Relaxed surfaces of NbTaN2 (P-6m2)

Miller indices refer to the conventional cell with roughly a = 3.0 Å, c = 17.1 Å. A slab's termination, or an adsorbate's site, needn't be the most stable one. Unless it was free, the lattice is the bulk crystal's, which may come from another functional.

A (10-10) slab (30 N, 15 Nb and 15 Ta atoms), relaxed in r2SCAN with the first 18 atoms held:
60
Lattice="2.9502 0 0 0 17.1106 0 0 0 26.8231" pbc="T T F"
Nb 1.475 2.801 11.708
Ta 1.475 5.674 11.708
Ta 1.475 8.555 11.708
Ta 1.475 11.437 11.708
Nb 1.475 14.31 11.708
Nb 0 0 12.56
N 1.475 1.403 13.412
N 1.475 4.255 13.412
N 1.475 7.117 13.412
N 1.475 9.994 13.412
N 1.475 12.855 13.412
N 1.475 15.708 13.412
Nb 0 2.801 14.263
Ta 0 5.674 14.263
Ta 0 8.555 14.263
Ta 0 11.437 14.263
Nb 0 14.31 14.263
Nb 1.475 0 15.115
Nb 0 0 7.592
N 1.475 1.373 8.281
N 1.475 15.738 8.281
N 1.475 4.234 8.509
N 1.475 7.111 8.517
N 1.475 9.999 8.517
N 1.475 12.877 8.509
Nb 0 2.84 9.098
Ta 0 5.697 9.126
Ta 0 8.555 9.126
Ta 0 11.414 9.126
Nb 0 14.271 9.098
Nb 1.475 0 10.027
N 0 1.41 10.832
N 0 15.7 10.832
N 0 4.258 10.866
N 0 7.113 10.871
N 0 9.997 10.871
N 0 12.852 10.866
N 0 1.39 16.004
N 0 4.26 15.965
N 0 7.119 15.962
N 0 9.992 15.962
N 0 12.851 15.965
N 0 15.721 16.004
Nb 1.475 2.802 16.812
Ta 1.475 5.679 16.81
Ta 1.475 8.555 16.814
Ta 1.475 11.432 16.81
Nb 1.475 14.309 16.812
Nb 0 0 17.763
N 1.475 4.267 18.48
N 1.475 7.12 18.484
N 1.475 9.991 18.484
N 1.475 12.844 18.48
N 1.475 1.428 18.566
N 1.475 15.683 18.566
Nb 0 2.819 19.293
Ta 0 5.679 19.346
Ta 0 8.555 19.346
Ta 0 11.432 19.346
Nb 0 14.292 19.293

A (10-11) slab (30 N, 15 Nb and 15 Ta atoms), relaxed in r2SCAN with the first 24 atoms held:
60
Lattice="2.9502 0 0 1.4751 17.3003 0 0 0 28.3813" pbc="T T F"
N 2.95 6.284 11.87
Nb 1.475 1.889 12.075
N 2.95 9.129 12.295
Ta 1.475 4.731 12.499
Nb 1.475 16.294 12.504
N 2.95 11.96 12.718
Ta 1.475 7.581 12.925
N 2.95 14.781 13.139
Ta 1.475 10.431 13.351
N 1.475 0.255 13.553
Nb 1.475 13.273 13.775
N 1.475 3.077 13.975
N 1.475 5.907 14.397
Nb 2.95 1.512 14.602
N 1.475 8.752 14.822
Ta 2.95 4.354 15.026
Nb 2.95 15.917 15.031
N 1.475 11.582 15.245
Ta 2.95 7.204 15.452
N 1.475 14.404 15.666
Ta 2.95 10.054 15.877
N 1.475 17.178 16.08
Nb 2.95 12.895 16.302
N 2.95 2.699 16.502
Nb 1.475 16.982 7.593
N 2.95 15.516 8.053
N 1.475 0.971 8.462
Nb 1.475 14.078 8.823
N 1.475 3.779 9.119
Nb 2.95 2.307 9.493
N 1.475 6.629 9.552
Ta 2.95 5.13 9.947
N 1.475 9.496 9.968
Nb 2.95 16.676 10.003
N 1.475 12.397 10.203
Ta 2.95 7.961 10.367
N 1.475 15.161 10.602
Ta 2.95 10.796 10.759
N 2.95 0.652 10.998
Nb 2.95 13.627 11.273
N 2.95 3.456 11.458
N 2.95 5.529 16.918
Nb 1.475 1.134 17.116
N 2.95 8.362 17.325
Ta 1.475 3.978 17.547
Nb 1.475 15.517 17.65
N 2.95 11.215 17.749
Ta 1.475 6.818 17.967
N 2.95 13.967 18.243
Ta 1.475 9.656 18.352
N 2.95 16.81 18.643
Nb 1.475 12.493 18.824
N 1.475 2.336 18.985
N 1.475 5.17 19.421
Nb 2.95 0.78 19.572
N 1.475 8.012 19.838
Ta 2.95 3.599 20.054
N 1.475 10.74 20.214
Ta 2.95 6.48 20.462
Ta 2.95 9.403 20.747

A (20-21) slab (54 N, 27 Nb and 27 Ta atoms), relaxed in r2SCAN with the first 42 atoms held:
108
Lattice="2.9502 0 0 1.4751 34.3164 0 0 0 27.6415" pbc="T T F"
N 2.95 9.586 11.591
N 2.95 12.439 11.804
Nb 1.475 2.349 11.905
N 2.95 15.284 12.017
Ta 1.475 5.214 12.119
N 2.95 18.081 12.225
Ta 1.475 8.088 12.333
N 2.95 20.926 12.438
Ta 1.475 10.961 12.548
Nb 1.475 33.809 12.546
N 2.95 23.78 12.651
Nb 1.475 13.826 12.762
N 2.95 26.649 12.865
N 2.95 29.502 13.078
Nb 1.475 19.412 13.179
N 2.95 32.347 13.291
Ta 1.475 22.277 13.393
N 1.475 0.828 13.499
Ta 1.475 25.151 13.607
N 1.475 3.673 13.712
Nb 2.95 16.556 13.82
Ta 1.475 28.024 13.822
N 1.475 6.526 13.925
Nb 1.475 30.89 14.036
N 1.475 9.395 14.139
N 1.475 12.249 14.352
Nb 2.95 2.159 14.453
N 1.475 15.094 14.564
Ta 2.95 5.024 14.667
N 1.475 17.891 14.773
Ta 2.95 7.897 14.881
N 1.475 20.736 14.986
Ta 2.95 10.771 15.096
Nb 2.95 33.619 15.094
N 1.475 23.59 15.199
Nb 2.95 13.636 15.31
N 1.475 26.458 15.413
N 1.475 29.312 15.626
Nb 2.95 19.222 15.727
N 1.475 32.157 15.838
Ta 2.95 22.087 15.941
N 2.95 0.638 16.047
Nb 1.475 34.132 7.598
N 2.95 32.704 8.166
N 1.475 1.165 8.369
N 1.475 4.011 8.819
Nb 2.95 16.925 8.877
N 1.475 6.881 9.042
Nb 1.475 31.325 9.039
Nb 2.95 2.575 9.299
N 1.475 9.765 9.253
Ta 2.95 5.425 9.544
N 1.475 12.637 9.463
N 1.475 15.503 9.459
N 1.475 18.245 9.665
Ta 2.95 8.278 9.756
Ta 2.95 11.131 9.968
Nb 2.95 34.006 10.024
N 1.475 21.08 10.094
Nb 2.95 13.983 10.16
N 1.475 23.955 10.313
N 1.475 26.843 10.517
N 1.475 29.753 10.537
Nb 2.95 19.643 10.584
N 1.475 32.538 10.732
Ta 2.95 22.488 10.819
N 2.95 1.034 10.923
Ta 2.95 25.341 11.028
N 2.95 3.864 11.174
Ta 2.95 28.195 11.211
Nb 1.475 16.744 11.305
N 2.95 6.712 11.391
Nb 2.95 31.059 11.515
Ta 2.95 24.959 16.153
N 2.95 3.491 16.256
Ta 2.95 27.83 16.363
N 2.95 6.338 16.468
Nb 1.475 16.351 16.458
Nb 2.95 30.699 16.571
N 2.95 9.192 16.664
N 2.95 12.068 16.877
Nb 1.475 1.972 16.987
Ta 1.475 4.84 17.208
N 2.95 14.85 17.167
Ta 1.475 7.701 17.418
N 2.95 17.709 17.36
N 2.95 20.554 17.501
Ta 1.475 10.559 17.593
N 2.95 23.402 17.716
Nb 1.475 33.424 17.723
Nb 1.475 13.422 17.853
N 2.95 26.268 17.928
N 2.95 29.117 18.133
Nb 1.475 19.04 18.196
N 2.95 31.944 18.416
Ta 1.475 21.898 18.469
N 1.475 0.471 18.626
Ta 1.475 24.77 18.681
N 1.475 3.311 18.762
Ta 1.475 27.641 18.89
N 1.475 6.168 18.989
Nb 1.475 30.506 19.044
N 1.475 9.031 19.196
N 1.475 11.778 19.371
Nb 2.95 1.805 19.461
Ta 2.95 4.65 19.737
Ta 2.95 7.55 19.932
Ta 2.95 10.485 20

A (10-12) slab (30 N, 15 Nb and 15 Ta atoms), relaxed in r2SCAN with the first 24 atoms held:
60
Lattice="2.9502 0 0 0 17.8573 0 0 0 26.7539" pbc="T T F"
Nb 0 1.709 11.114
Ta 1.475 10.715 11.137
Nb 1.475 16.639 11.129
N 1.475 6.088 11.533
N 0 15.051 11.544
Ta 0 4.462 11.936
Nb 1.475 13.468 11.96
N 0 17.739 12.346
N 1.475 8.845 12.356
Ta 0 7.223 12.761
N 0 2.615 13.163
N 1.475 11.587 13.175
Nb 1.475 0.978 13.562
Ta 0 9.984 13.585
Nb 0 15.908 13.577
N 0 5.357 13.981
N 1.475 14.32 13.992
Ta 1.475 3.731 14.384
Nb 0 12.737 14.408
N 0 8.114 14.805
N 1.475 17.008 14.794
Ta 1.475 6.492 15.209
N 1.475 1.884 15.611
N 0 10.856 15.623
N 0 1.269 7.681
N 1.475 10.211 7.726
Ta 0 8.701 7.996
N 0 4.03 8.444
N 1.475 13.021 8.482
Nb 1.475 2.408 8.602
Ta 0 11.472 8.673
Nb 0 17.453 8.741
N 1.475 15.87 9.025
N 0 6.872 9.107
Ta 1.475 5.166 9.413
Nb 0 14.237 9.437
N 1.475 0.625 9.939
N 0 9.565 9.947
Ta 1.475 7.932 10.346
N 1.475 3.363 10.721
N 0 12.317 10.736
Nb 0 0.238 16.016
Ta 1.475 9.249 16.036
Nb 1.475 15.196 16.032
N 1.475 4.641 16.42
N 0 13.591 16.477
Ta 0 2.989 16.792
Nb 1.475 12.012 16.854
N 1.475 7.358 17.247
N 0 16.258 17.277
Ta 0 5.733 17.703
N 0 1.167 18.126
N 1.475 10.128 18.051
Nb 1.475 17.329 18.425
Ta 0 8.532 18.458
Nb 0 14.405 18.456
N 0 3.832 18.773
N 1.475 12.846 18.978
Ta 1.475 2.427 19.132
Nb 0 11.328 19.238

A (20-23) slab (54 N, 27 Nb and 27 Ta atoms), relaxed in r2SCAN with the first 43 atoms held:
108
Lattice="2.9502 0 0 1.4751 35.0691 0 0 0 27.2734" pbc="T T F"
Ta 2.95 7.604 11.714
Nb 1.475 19.244 11.703
Nb 2.95 31.033 11.725
N 2.95 0.252 11.813
N 1.475 11.986 11.823
N 2.95 23.642 11.815
Nb 2.95 16.325 11.922
Ta 2.95 10.416 12.344
Ta 1.475 22.047 12.331
N 2.95 3.036 12.436
N 1.475 14.77 12.446
N 2.95 26.449 12.444
Nb 1.475 1.43 12.949
Nb 2.95 13.22 12.972
Ta 1.475 24.859 12.961
N 2.95 5.828 13.062
N 1.475 17.507 13.059
N 2.95 29.241 13.069
Nb 1.475 33.58 13.168
Ta 1.475 4.234 13.577
Ta 1.475 27.671 13.59
N 2.95 8.635 13.691
N 1.475 20.291 13.683
N 2.95 32.025 13.693
Ta 1.475 7.045 14.207
Nb 2.95 18.685 14.196
Nb 1.475 30.475 14.218
N 2.95 11.428 14.316
N 1.475 23.083 14.308
N 2.95 34.762 14.306
Nb 1.475 15.766 14.415
Ta 1.475 9.857 14.837
Ta 2.95 21.489 14.824
N 1.475 2.477 14.93
N 2.95 14.211 14.94
N 1.475 25.891 14.937
Nb 2.95 0.871 15.443
Nb 1.475 12.661 15.465
Ta 2.95 24.301 15.454
N 1.475 5.27 15.555
N 2.95 16.949 15.553
N 1.475 28.683 15.563
Nb 2.95 33.022 15.662
N 2.95 4.074 7.665
Nb 1.475 2.608 8.014
N 2.95 6.903 8.28
Nb 1.475 34.72 8.274
Ta 1.475 5.394 8.549
N 2.95 33.184 8.592
N 2.95 9.721 8.92
N 1.475 21.329 8.912
Ta 1.475 8.186 9.199
N 1.475 0.842 9.303
Nb 2.95 19.869 9.263
Nb 1.475 31.735 9.306
N 2.95 12.54 9.532
Nb 1.475 16.916 9.527
N 1.475 24.165 9.524
Ta 1.475 10.98 9.822
Ta 2.95 22.649 9.795
N 2.95 15.392 9.897
N 1.475 3.597 9.951
N 1.475 26.994 10.153
Nb 1.475 13.79 10.401
Ta 2.95 25.441 10.442
Nb 2.95 1.987 10.458
N 1.475 6.378 10.581
N 2.95 18.09 10.562
N 1.475 29.887 10.58
Nb 2.95 34.155 10.678
Ta 2.95 28.242 11.027
Ta 2.95 4.796 11.087
N 1.475 9.196 11.211
N 2.95 20.856 11.201
N 1.475 32.611 11.169
Ta 2.95 3.671 16.08
Ta 2.95 27.115 16.078
N 1.475 8.065 16.161
N 2.95 19.712 16.23
N 1.475 31.475 16.21
Ta 2.95 6.478 16.693
Nb 1.475 18.039 16.713
Nb 2.95 29.927 16.715
N 1.475 10.877 16.788
N 2.95 22.526 16.77
N 1.475 34.205 16.799
Nb 2.95 15.233 17.001
Ta 2.95 9.282 17.273
Ta 1.475 20.941 17.28
N 2.95 25.338 17.398
N 2.95 1.9 17.48
N 1.475 13.569 17.491
N 1.475 16.361 17.836
Nb 2.95 12.076 17.947
Ta 1.475 23.747 17.932
Nb 1.475 0.233 17.969
N 2.95 4.729 18.024
N 2.95 28.129 18.019
Nb 1.475 32.502 18.25
Ta 1.475 3.13 18.535
Ta 1.475 26.555 18.548
N 2.95 7.539 18.642
N 2.95 30.864 18.72
Nb 1.475 29.367 19.129
N 2.95 33.638 19.089
Ta 1.475 5.968 19.163
N 2.95 10.223 19.224
Ta 1.475 8.866 19.646
